Relaxed structures from a DFT study of a Si dangling bond (backed by three Si, a centre of the Pb family) near the interface of SiO2 on Si(001) (model 4)

They can include metastable forms and reference structures, such as a clean host or a free molecule. Learned potentials proposed many of the starting structures, and made any amorphous part.

A periodic cell (H5O109Si165, charge -1), relaxed in r2SCAN:
279
Lattice="11.5491 0 0 0 11.5491 0 0.6552 -0.0234 34.7783" pbc="T T T"
Si 10.5 0.02 0.223
O 7.767 7.351 0.249
Si 6.175 11.218 0.364
O 9.929 1.508 0.522
Si 6.214 7.732 0.543
Si 1.318 0.011 0.775
Si 1.332 3.96 0.793
O 6.245 1.209 0.889
Si 10.491 4.21 0.928
O 5.553 6.353 1.079
Si 1.496 7.701 1.053
Si 10.652 7.721 1.06
O 9.702 10.757 1.378
O 5.911 3.782 1.658
Si 1.874 1.959 2.019
Si 9.827 2.272 2.01
Si 6.008 9.558 2.025
Si 5.981 2.208 2.167
Si 1.996 5.732 2.228
Si 1.948 9.703 2.157
Si 5.854 5.306 2.293
Si 9.955 5.922 2.351
Si 9.886 9.458 2.366
Si 3.918 1.89 3.333
Si 7.931 1.956 3.444
Si 4.008 9.606 3.354
Si 0.089 1.929 3.532
Si 7.881 5.733 3.481
Si 7.849 9.517 3.519
Si 3.932 5.64 3.58
Si 0.207 9.64 3.734
Si 0.223 5.761 3.763
Si 3.985 7.677 4.796
Si 4.002 11.528 4.758
Si 7.894 11.531 4.79
Si 3.928 3.714 4.886
Si 7.91 3.826 4.88
Si 7.818 7.625 4.896
Si 0.16 0.051 4.969
Si 0.147 3.785 4.987
Si 0.203 7.7 5.047
Si 5.937 -0.003 6.146
Si 5.92 3.795 6.182
Si 5.882 7.662 6.216
Si 2.133 11.543 6.246
Si 2.079 3.763 6.318
Si 9.768 3.818 6.309
Si 2.153 7.687 6.31
Si 9.751 7.666 6.273
Si 9.752 11.534 6.261
Si 5.917 9.615 7.547
Si 5.938 1.892 7.574
Si 9.755 1.891 7.645
Si 2.113 5.728 7.629
Si 5.901 5.723 7.563
Si 9.772 5.75 7.636
Si 2.118 9.624 7.639
Si 9.759 9.596 7.612
Si 2.109 1.869 7.675
Si 7.824 5.744 8.946
Si 7.824 9.589 8.947
Si 4.047 1.904 8.997
Si 7.83 1.898 8.986
Si 11.697 1.88 8.987
Si 4.027 5.723 8.989
Si 11.714 5.741 8.968
Si 4.043 9.616 8.995
Si 11.7 9.588 8.965
Si 7.839 3.843 10.331
Si 11.704 3.822 10.34
Si 4.036 7.656 10.338
Si 7.831 7.659 10.317
Si 11.709 7.653 10.332
Si 7.828 11.501 10.313
Si 11.677 11.509 10.334
Si 4.039 3.823 10.378
Si 4.04 11.541 10.361
Si 2.082 3.819 11.702
Si 5.965 3.85 11.748
Si 9.764 3.856 11.696
Si 2.094 7.633 11.683
Si 5.946 7.645 11.73
Si 9.765 7.655 11.676
Si 2.069 11.503 11.658
Si 5.96 11.526 11.73
Si 9.737 11.516 11.68
Si 2.055 1.871 13.018
Si 9.703 1.916 13.022
Si 2.099 9.571 12.998
Si 9.756 9.582 13.019
Si 6.019 1.917 13.08
Si 2.104 5.727 13.098
Si 9.757 5.764 13.105
Si 5.922 9.585 13.058
Si 5.971 5.747 13.162
Si 4.035 1.807 14.293
Si 11.623 1.891 14.33
Si 11.717 9.591 14.323
Si 11.701 5.779 14.447
Si 3.982 9.478 14.395
Si 7.85 9.592 14.394
Si 4.022 5.72 14.499
Si 7.899 2.003 14.563
Si 7.888 5.816 14.581
Si 3.999 3.666 15.689
Si 11.626 3.789 15.72
Si 4.054 11.435 15.652
Si 7.913 11.51 15.739
Si 11.697 11.515 15.667
Si 11.69 7.751 15.781
Si 4.072 7.633 15.886
Si 7.732 7.786 15.893
Si 8.003 3.948 16.075
Si 2.115 0.279 16.886
Si 2.035 3.361 16.861
Si 5.971 0.004 17.023
Si 2.059 7.702 17.145
Si 9.735 8.142 17.076
Si 9.833 11.259 17.073
O 6.823 3.926 17.239
Si 5.904 7.315 17.3
O 2.051 1.824 17.438
Si 5.441 3.089 17.436
Si 9.97 3.975 17.404
O 5.883 1.536 17.564
O 9.833 9.704 17.613
O 1.981 4.324 18.163
O 2.162 10.884 18.199
O 6.075 10.59 18.338
O 9.914 0.717 18.37
O 9.764 7.217 18.428
Si 1.865 5.882 18.58
O 4.646 3.318 18.84
Si 5.596 9.082 18.792
Si 2.453 9.398 18.779
Si 9.835 2.23 18.978
Si 10.363 5.8 18.959
O 4.009 9.222 19.167
O 0.398 5.999 19.283
O 3.113 6.104 19.573
O 8.419 2.374 19.77
O 11.009 2.482 20.093
O 1.643 9.441 20.196
O 6.314 8.781 20.252
H 10.155 9.607 20.304
Si 4.571 2.8 20.371
O 9.662 5.536 20.405
O 0.908 0.448 20.767
O 3.607 1.568 20.821
O 6.023 2.26 20.792
O 5.437 6.32 20.758
Si 3.955 5.703 20.869
Si 7.562 2.428 21.131
O 4.085 4.117 21.178
Si 6.323 7.56 21.303
Si 1.383 10.551 21.348
Si 11.704 1.75 21.354
O 7.829 7.059 21.548
Si 9.301 6.436 21.706
Si 10.35 9.255 21.711
O 7.728 3.833 21.929
O 10.362 7.639 21.911
O 3.108 6.346 22.075
O 8.036 1.282 22.182
O 1.021 2.827 22.223
O 2.725 10.94 22.179
Si 3.626 0.755 22.261
O 11.757 9.886 22.26
O 10.632 1.136 22.389
O 9.094 9.873 22.547
H 4.982 0.362 22.636
O 5.689 7.976 22.742
O 9.346 5.492 23.041
Si 9.289 1.393 23.214
Si 8.452 4.175 23.332
O 3.05 1.766 23.414
Si 1.926 2.919 23.582
Si 2.853 5.979 23.607
O 9.319 2.897 23.831
O 2.561 4.398 23.797
O 1.56 6.859 24.05
Si 8.744 10.26 24.067
Si 5.394 7.543 24.262
O 7.159 10.16 24.34
O 9.169 0.258 24.353
O 4.202 6.449 24.405
O 7.352 4.451 24.492
O 1.046 2.631 24.93
O 6.752 6.944 24.946
O 9.545 9.23 25.011
O 5.039 8.867 25.136
Si 0.916 7.07 25.503
Si 7.242 5.573 25.636
Si 6.118 10.005 25.558
O 11.168 6.113 25.728
O 11.965 8.588 25.829
O 5.207 2.417 25.914
O 5.307 11.367 25.861
H 5.465 3.295 26.216
Si 10.467 9.045 26.312
O 8.649 5.682 26.407
Si 0.931 2.31 26.503
O 2.1 6.577 26.493
Si 5.5 1.116 26.809
O 11.26 1.291 26.785
O 6.137 5.127 26.758
Si 10.057 6.255 26.908
O 6.991 9.555 26.87
O 2.28 1.585 27.01
O 10.397 10.401 27.149
O 9.896 7.836 27.241
O 7.009 1.067 27.386
O 0.715 3.631 27.415
Si 10.652 0.259 27.864
O 2.693 10.692 27.925
Si 2.598 6.595 28.016
O 4.526 1.026 28.124
Si 5.728 5.926 28.119
O 4.135 6.123 28.135
Si 2.939 0.731 28.197
O 10.583 5.464 28.22
O 6.566 7.308 28.224
O 4.869 9.248 28.233
Si 6.444 8.925 28.254
O 9.338 0.945 28.485
O 2.465 8.117 28.526
Si 11.921 4.637 28.631
Si 7.814 1.35 28.745
Si 3.355 9.442 28.7
O 1.638 5.626 28.877
O 7.636 2.918 29.115
O 11.629 11.461 29.099
O 6.183 5.087 29.409
O 7.226 9.534 29.53
O 2.299 1.103 29.659
O 7.24 0.536 30.014
O 11.655 3.894 30.03
Si 6.738 3.769 30.145
Si 0.945 0.465 30.337
O 3.434 9.761 30.265
O 5.446 2.966 30.716
H 7.066 6.866 30.741
Si 7.301 10.637 30.726
O 11.602 1.546 31.133
Si 11.658 3.129 31.449
O 7.655 4.237 31.396
O 1.32 10.809 31.36
O 6.888 7.469 31.467
Si 2.54 9.773 31.594
O 8.672 10.586 31.602
O 6.031 10.517 31.715
O 2.012 8.291 31.999
Si 5.006 2.609 32.241
O 4.357 7.11 32.222
O 4.522 1.084 32.32
O 1.443 3.312 32.322
O 10.437 3.646 32.363
Si 5.91 7.015 32.665
O 3.587 10.237 32.73
Si 4.936 11.121 32.736
O 3.903 3.649 32.777
O 2.2 5.726 32.787
Si 2.869 7.194 32.848
Si 7.182 4.212 32.96
Si 9.214 10.319 33.111
O 6.312 2.861 33.178
Si 2.449 4.174 33.238
O 6.243 5.51 33.165
O 9.539 8.735 33.153
O 10.055 6.123 33.269
O 10.599 11.086 33.528
Si 10.013 4.525 33.668
O 8.444 4.179 33.945
O 6.15 8.045 33.897
Si 9.783 7.479 34.14
O 8.084 10.808 34.173
O 5.479 11.11 34.247
H 2.735 0.065 34.296
O 2.926 7.675 34.382

A periodic cell (H5O109Si165, net moment 1 μB), relaxed in r2SCAN:
279
Lattice="11.5491 0 0 0 11.5491 0 0.6552 -0.0234 34.7783" pbc="T T T"
Si 10.5 0.014 0.224
O 7.768 7.347 0.254
Si 6.175 11.213 0.359
O 9.932 1.504 0.523
Si 6.213 7.725 0.541
Si 1.319 0.005 0.772
Si 1.333 3.955 0.791
O 6.247 1.202 0.892
Si 10.491 4.206 0.926
O 5.552 6.347 1.083
Si 1.496 7.696 1.051
Si 10.651 7.716 1.056
O 9.706 10.758 1.388
O 5.912 3.775 1.664
Si 1.873 1.953 2.017
Si 9.828 2.268 2.007
Si 6.006 9.552 2.021
Si 5.981 2.201 2.166
Si 1.994 5.727 2.228
Si 1.947 9.698 2.155
Si 5.854 5.3 2.293
Si 9.955 5.918 2.35
Si 9.886 9.451 2.363
Si 3.916 1.884 3.33
Si 7.933 1.949 3.443
Si 4.007 9.601 3.35
Si 0.089 1.923 3.53
Si 7.882 5.727 3.48
Si 7.847 9.51 3.515
Si 3.93 5.635 3.578
Si 0.207 9.633 3.733
Si 0.222 5.756 3.762
Si 3.984 7.672 4.792
Si 4.001 11.522 4.754
Si 7.893 11.524 4.786
Si 3.928 3.708 4.883
Si 7.911 3.819 4.879
Si 7.817 7.619 4.893
Si 0.159 0.045 4.965
Si 0.147 3.779 4.984
Si 0.202 7.694 5.046
Si 5.937 11.541 6.141
Si 5.919 3.789 6.179
Si 5.881 7.657 6.212
Si 2.132 11.538 6.241
Si 2.078 3.758 6.314
Si 9.769 3.811 6.308
Si 2.153 7.682 6.308
Si 9.75 7.66 6.27
Si 9.752 11.528 6.257
Si 5.916 9.61 7.542
Si 5.937 1.886 7.569
Si 9.756 1.883 7.643
Si 2.113 5.722 7.624
Si 5.9 5.718 7.558
Si 9.772 5.745 7.633
Si 2.117 9.62 7.635
Si 9.758 9.591 7.608
Si 2.108 1.863 7.671
Si 7.823 5.738 8.94
Si 7.823 9.586 8.941
Si 4.047 1.898 8.991
Si 7.83 1.893 8.982
Si 11.698 1.872 8.986
Si 4.027 5.717 8.984
Si 11.715 5.735 8.964
Si 4.043 9.612 8.99
Si 11.699 9.584 8.96
Si 7.84 3.838 10.326
Si 11.704 3.815 10.335
Si 11.714 7.65 10.325
Si 4.034 7.651 10.33
Si 7.833 7.655 10.308
Si 7.827 11.496 10.309
Si 11.676 11.501 10.335
Si 4.037 3.816 10.372
Si 4.038 11.536 10.357
Si 2.082 3.809 11.697
Si 5.963 3.837 11.74
Si 9.764 3.846 11.69
Si 2.097 7.629 11.681
Si 5.946 7.64 11.716
Si 9.768 7.652 11.665
Si 2.071 11.5 11.658
Si 5.959 11.527 11.725
Si 9.732 11.52 11.68
Si 2.046 1.866 13.018
Si 9.693 1.916 13.03
Si 2.099 9.568 13.001
Si 5.922 9.578 13.044
Si 9.77 9.579 13.008
Si 6.016 1.912 13.085
Si 2.095 5.719 13.09
Si 5.973 5.741 13.141
Si 9.776 5.76 13.087
Si 4.027 1.8 14.287
Si 11.615 1.889 14.333
Si 11.72 9.593 14.328
Si 3.994 9.506 14.394
Si 7.854 9.613 14.365
Si 4.023 5.685 14.474
Si 7.899 5.776 14.542
Si 11.703 5.768 14.453
Si 7.887 2.001 14.578
Si 3.969 3.653 15.685
Si 11.603 3.783 15.728
Si 4.058 11.453 15.679
Si 7.924 11.501 15.75
Si 11.697 11.515 15.671
Si 3.984 7.614 15.833
Si 11.704 7.747 15.777
Si 7.843 7.768 15.817
Si 7.988 3.958 16.088
Si 2.107 0.282 16.898
Si 2.009 3.358 16.867
Si 5.988 0.055 17.033
Si 5.918 7.688 17.127
Si 9.781 8.139 17.094
Si 9.843 11.256 17.085
O 6.759 4.062 17.212
Si 2.041 7.704 17.178
O 2.038 1.825 17.449
Si 5.433 3.13 17.425
Si 9.954 3.967 17.419
O 5.98 1.608 17.514
O 9.839 9.698 17.624
O 1.971 4.323 18.167
O 2.161 10.888 18.211
O 9.913 0.711 18.378
O 9.756 7.203 18.432
O 6.059 10.684 18.394
Si 1.856 5.874 18.599
O 4.628 3.305 18.827
Si 2.442 9.409 18.802
Si 5.597 9.196 18.881
Si 9.841 2.223 18.994
Si 10.358 5.788 18.977
O 4.007 9.236 19.185
O 0.393 6 19.297
O 3.123 6.1 19.564
O 8.43 2.374 19.786
O 11.03 2.479 20.084
O 1.641 9.438 20.215
O 6.337 8.818 20.281
H 10.171 9.598 20.319
Si 4.576 2.803 20.371
O 9.655 5.528 20.416
O 5.436 6.372 20.7
O 0.905 0.442 20.779
O 3.603 1.585 20.83
O 6.03 2.247 20.756
Si 3.97 5.72 20.869
Si 7.558 2.422 21.141
O 4.133 4.138 21.17
Si 6.331 7.57 21.322
Si 11.703 1.748 21.362
Si 1.381 10.552 21.373
O 7.833 7.063 21.535
Si 9.302 6.431 21.722
Si 10.354 9.248 21.73
O 7.707 3.828 21.938
O 10.367 7.629 21.918
O 3.125 6.356 22.075
O 8.019 1.273 22.19
O 1.017 2.823 22.23
O 2.736 10.942 22.179
Si 3.626 0.765 22.271
O 11.761 9.88 22.281
O 10.611 1.137 22.374
H 4.988 0.377 22.632
O 9.09 9.863 22.551
O 5.685 7.965 22.75
O 9.33 5.485 23.048
Si 9.278 1.386 23.22
Si 8.434 4.168 23.345
O 3.045 1.768 23.422
Si 1.921 2.922 23.594
Si 2.853 5.982 23.61
O 9.307 2.89 23.831
O 2.564 4.4 23.778
O 1.559 6.859 24.046
Si 8.742 10.249 24.077
Si 5.394 7.54 24.279
O 7.157 10.15 24.34
O 9.17 0.248 24.354
O 4.203 6.445 24.407
O 7.337 4.447 24.5
O 1.043 2.642 24.937
O 6.754 6.939 24.949
O 9.55 9.219 25.009
O 5.037 8.867 25.138
Si 0.918 7.067 25.506
Si 7.239 5.569 25.649
Si 6.118 10.005 25.566
O 11.17 6.11 25.728
O 11.967 8.585 25.829
O 5.216 2.416 25.91
O 5.31 11.369 25.858
H 5.457 3.294 26.226
Si 10.469 9.041 26.317
O 8.653 5.675 26.401
Si 0.932 2.309 26.512
O 2.107 6.571 26.487
Si 5.504 1.117 26.811
O 11.264 1.284 26.781
O 6.134 5.128 26.767
Si 10.059 6.25 26.911
O 6.993 9.551 26.871
O 2.285 1.587 27.008
O 10.392 10.4 27.145
O 9.897 7.831 27.241
O 7.013 1.06 27.386
O 0.713 3.627 27.424
Si 10.652 0.256 27.865
O 2.697 10.694 27.922
Si 2.598 6.596 28.015
O 4.529 1.028 28.124
Si 5.727 5.926 28.131
O 4.134 6.125 28.14
Si 2.942 0.732 28.198
O 10.581 5.46 28.222
O 6.567 7.307 28.228
O 4.869 9.248 28.229
Si 6.444 8.924 28.258
O 9.342 0.949 28.483
O 2.462 8.12 28.515
Si 11.92 4.637 28.638
Si 7.816 1.351 28.745
Si 3.355 9.442 28.697
O 1.635 5.63 28.875
O 7.632 2.919 29.11
O 11.631 11.455 29.097
O 6.182 5.088 29.419
O 7.227 9.536 29.531
O 2.298 1.103 29.657
O 7.245 0.538 30.016
O 11.657 3.898 30.039
Si 6.738 3.764 30.148
Si 0.945 0.461 30.336
O 3.433 9.755 30.263
O 5.446 2.959 30.717
H 7.082 6.866 30.749
Si 7.303 10.638 30.727
O 11.6 1.542 31.129
O 7.656 4.227 31.399
O 1.321 10.806 31.359
Si 11.656 3.123 31.452
O 6.889 7.471 31.47
Si 2.54 9.769 31.592
O 8.672 10.584 31.604
O 6.032 10.518 31.715
O 2.011 8.287 32
Si 5.004 2.605 32.242
O 4.356 7.103 32.224
O 4.516 1.081 32.324
O 1.438 3.304 32.331
O 10.434 3.636 32.367
Si 5.909 7.011 32.664
O 3.586 10.232 32.73
Si 4.934 11.118 32.734
O 3.903 3.649 32.775
O 2.195 5.723 32.792
Si 2.868 7.19 32.847
Si 7.18 4.205 32.962
Si 9.213 10.313 33.111
O 6.307 2.857 33.183
Si 2.449 4.17 33.234
O 6.246 5.507 33.166
O 9.538 8.729 33.152
O 10.052 6.115 33.27
O 10.6 11.077 33.532
Si 10.008 4.517 33.666
O 6.147 8.04 33.899
O 8.441 4.172 33.951
Si 9.779 7.473 34.136
O 8.087 10.8 34.178
O 5.478 11.106 34.247
H 2.741 0.056 34.297
O 2.927 7.67 34.383

A periodic cell (H5O109Si165, charge +1), relaxed in r2SCAN:
279
Lattice="11.5491 0 0 0 11.5491 0 0.6552 -0.0234 34.7783" pbc="T T T"
Si 10.5 0 0.222
O 7.767 7.328 0.259
Si 6.172 11.202 0.35
O 9.937 1.492 0.522
Si 6.212 7.71 0.537
Si 1.333 3.94 0.784
Si 1.319 11.537 0.768
O 6.249 1.188 0.893
Si 10.489 4.192 0.919
Si 1.495 7.681 1.046
Si 10.649 7.702 1.049
O 5.549 6.337 1.093
O 9.71 10.753 1.397
O 5.909 3.76 1.67
Si 1.872 1.938 2.01
Si 9.829 2.256 2.002
Si 6.003 9.54 2.014
Si 5.981 2.185 2.163
Si 1.992 5.709 2.223
Si 1.945 9.682 2.153
Si 5.853 5.285 2.294
Si 9.955 5.904 2.346
Si 9.885 9.437 2.358
Si 3.913 1.868 3.326
Si 4.007 9.585 3.344
Si 7.935 1.933 3.44
Si 0.09 1.908 3.526
Si 7.885 5.71 3.481
Si 7.844 9.495 3.507
Si 3.924 5.619 3.579
Si 0.206 9.616 3.729
Si 0.222 5.741 3.759
Si 4.002 11.506 4.747
Si 3.983 7.657 4.788
Si 7.893 11.507 4.78
Si 3.929 3.688 4.881
Si 7.913 3.8 4.878
Si 7.816 7.606 4.887
Si 0.158 0.029 4.959
Si 0.148 3.762 4.98
Si 0.202 7.679 5.043
Si 5.936 11.525 6.135
Si 5.92 3.772 6.177
Si 5.88 7.643 6.206
Si 2.131 11.523 6.234
Si 2.076 3.743 6.314
Si 9.774 3.795 6.308
Si 9.748 7.646 6.264
Si 2.153 7.668 6.304
Si 9.752 11.512 6.252
Si 5.916 9.595 7.535
Si 5.938 1.867 7.565
Si 9.759 1.862 7.643
Si 2.112 5.709 7.62
Si 5.901 5.703 7.551
Si 9.774 5.732 7.628
Si 2.117 9.607 7.629
Si 9.758 9.577 7.602
Si 2.107 1.842 7.668
Si 7.823 5.724 8.932
Si 7.822 9.572 8.932
Si 4.047 1.884 8.986
Si 7.831 1.879 8.978
Si 11.7 1.854 8.992
Si 4.028 5.703 8.976
Si 11.715 5.724 8.959
Si 4.043 9.599 8.983
Si 11.698 9.571 8.954
Si 7.841 3.825 10.317
Si 11.704 3.805 10.328
Si 4.032 7.638 10.32
Si 7.837 7.642 10.297
Si 11.717 7.641 10.32
Si 7.83 11.479 10.304
Si 11.677 11.475 10.345
Si 4.034 3.803 10.363
Si 4.037 11.52 10.353
Si 2.081 3.798 11.69
Si 5.962 3.819 11.725
Si 9.766 3.834 11.68
Si 2.1 7.618 11.677
Si 5.948 7.625 11.699
Si 9.769 7.641 11.655
Si 2.078 11.49 11.664
Si 5.959 11.525 11.717
Si 9.723 11.512 11.686
Si 2.04 1.859 13.016
Si 9.691 1.913 13.029
Si 2.102 9.548 13.009
Si 5.927 9.558 13.028
Si 9.78 9.558 13.01
Si 6.013 1.905 13.084
Si 2.088 5.708 13.083
Si 5.973 5.727 13.12
Si 9.786 5.75 13.073
Si 4.021 1.801 14.281
Si 11.611 1.885 14.332
Si 11.723 9.587 14.335
Si 4.027 5.659 14.449
Si 4.015 9.528 14.393
Si 7.845 9.633 14.354
Si 7.9 5.746 14.508
Si 11.702 5.755 14.454
Si 7.885 2.008 14.574
Si 3.957 3.648 15.686
Si 11.589 3.774 15.732
Si 4.062 11.467 15.69
Si 7.933 11.511 15.749
Si 11.699 11.512 15.669
Si 3.956 7.581 15.823
Si 7.88 7.733 15.791
Si 11.71 7.736 15.776
Si 7.986 3.964 16.097
Si 2.103 0.282 16.903
Si 1.997 3.357 16.868
Si 6.002 0.09 17.032
Si 5.921 7.886 16.99
Si 9.799 8.135 17.106
Si 9.851 11.255 17.088
O 6.735 4.118 17.195
Si 2.033 7.705 17.195
O 2.036 1.824 17.449
Si 5.43 3.153 17.425
Si 9.949 3.961 17.43
O 6.02 1.644 17.497
O 9.832 9.694 17.62
O 1.961 4.322 18.166
O 2.155 10.888 18.213
O 9.915 0.707 18.377
O 9.747 7.194 18.432
O 6.072 10.719 18.399
Si 1.856 5.868 18.608
O 4.619 3.302 18.821
Si 2.439 9.416 18.813
Si 5.605 9.242 18.899
Si 9.846 2.217 19.006
Si 10.357 5.782 18.987
O 4.016 9.245 19.16
O 0.391 6.01 19.295
O 3.131 6.097 19.555
O 8.438 2.368 19.794
O 11.049 2.473 20.074
O 1.659 9.435 20.227
O 6.357 8.807 20.259
H 10.189 9.596 20.325
Si 4.579 2.802 20.373
O 9.657 5.518 20.421
O 6.037 2.247 20.733
O 5.436 6.384 20.67
O 0.91 0.434 20.784
O 3.607 1.586 20.831
Si 3.974 5.723 20.87
Si 7.559 2.419 21.149
O 4.146 4.143 21.164
Si 6.339 7.562 21.321
Si 11.707 1.743 21.366
Si 1.389 10.551 21.39
O 7.839 7.057 21.52
Si 9.307 6.425 21.73
Si 10.36 9.244 21.738
O 7.705 3.827 21.939
O 10.372 7.623 21.912
O 3.127 6.361 22.067
O 8.01 1.268 22.194
O 1.018 2.817 22.231
O 2.748 10.942 22.183
Si 3.633 0.77 22.28
O 11.769 9.872 22.29
O 10.598 1.134 22.356
O 9.092 9.856 22.548
H 4.998 0.385 22.631
O 5.687 7.963 22.737
O 9.328 5.48 23.051
Si 9.275 1.379 23.222
O 3.048 1.773 23.422
Si 8.431 4.162 23.351
Si 1.92 2.925 23.599
Si 2.852 5.986 23.607
O 9.307 2.885 23.827
O 2.564 4.403 23.764
O 1.558 6.862 24.042
Si 8.746 10.241 24.08
Si 5.398 7.539 24.275
O 7.161 10.144 24.336
O 9.177 0.24 24.351
O 4.207 6.446 24.393
O 7.332 4.442 24.5
O 1.044 2.645 24.938
O 6.758 6.934 24.934
O 9.559 9.208 25.002
O 5.039 8.868 25.126
Si 0.921 7.064 25.507
Si 7.238 5.567 25.649
Si 6.121 10.003 25.564
O 11.172 6.107 25.726
O 11.972 8.582 25.832
O 5.225 2.411 25.903
O 5.315 11.368 25.851
H 5.454 3.29 26.225
Si 10.473 9.036 26.318
O 8.655 5.673 26.393
Si 0.932 2.306 26.515
O 2.114 6.562 26.48
Si 5.509 1.114 26.808
O 11.265 1.279 26.775
O 6.131 5.13 26.764
Si 10.06 6.246 26.909
O 6.996 9.542 26.866
O 2.288 1.585 27.003
O 10.386 10.399 27.137
O 9.897 7.827 27.239
O 7.018 1.052 27.383
O 0.712 3.623 27.425
Si 10.654 0.252 27.861
O 2.702 10.692 27.916
Si 2.598 6.592 28.012
O 4.533 1.028 28.119
Si 5.726 5.923 28.133
O 4.134 6.121 28.142
Si 2.946 0.73 28.194
O 10.577 5.454 28.22
O 6.569 7.302 28.227
O 4.871 9.244 28.221
Si 6.445 8.919 28.256
O 9.347 0.947 28.483
O 2.46 8.118 28.503
Si 11.918 4.634 28.638
Si 7.82 1.346 28.744
Si 3.356 9.437 28.69
O 1.631 5.629 28.871
O 7.633 2.914 29.107
O 11.636 11.446 29.089
O 6.183 5.082 29.418
O 7.227 9.53 29.528
O 2.301 1.097 29.653
O 7.249 0.533 30.014
O 11.657 3.896 30.04
Si 6.738 3.758 30.145
Si 0.948 0.452 30.328
O 3.434 9.744 30.258
O 5.447 2.951 30.714
H 7.083 6.864 30.745
Si 7.304 10.633 30.722
O 11.6 1.532 31.122
Si 11.653 3.112 31.446
O 7.654 4.219 31.4
O 1.322 10.799 31.354
O 6.892 7.461 31.473
Si 2.54 9.76 31.586
O 8.673 10.575 31.603
O 6.034 10.512 31.713
O 2.01 8.279 31.999
Si 5.003 2.595 32.236
O 4.356 7.091 32.223
O 4.512 1.073 32.322
O 1.431 3.293 32.333
O 10.428 3.618 32.364
Si 5.909 6.998 32.661
O 3.586 10.222 32.726
Si 4.932 11.11 32.727
O 3.901 3.64 32.77
O 2.191 5.714 32.794
Si 2.867 7.181 32.842
Si 7.176 4.194 32.961
Si 9.211 10.3 33.106
O 6.303 2.846 33.183
Si 2.448 4.161 33.224
O 6.245 5.497 33.172
O 9.531 8.715 33.152
O 10.05 6.1 33.268
O 10.6 11.057 33.535
Si 10.001 4.501 33.658
O 6.146 8.027 33.9
O 8.436 4.158 33.953
Si 9.772 7.456 34.13
O 8.089 10.786 34.181
O 5.475 11.098 34.243
H 2.747 0.033 34.297
O 2.926 7.657 34.382
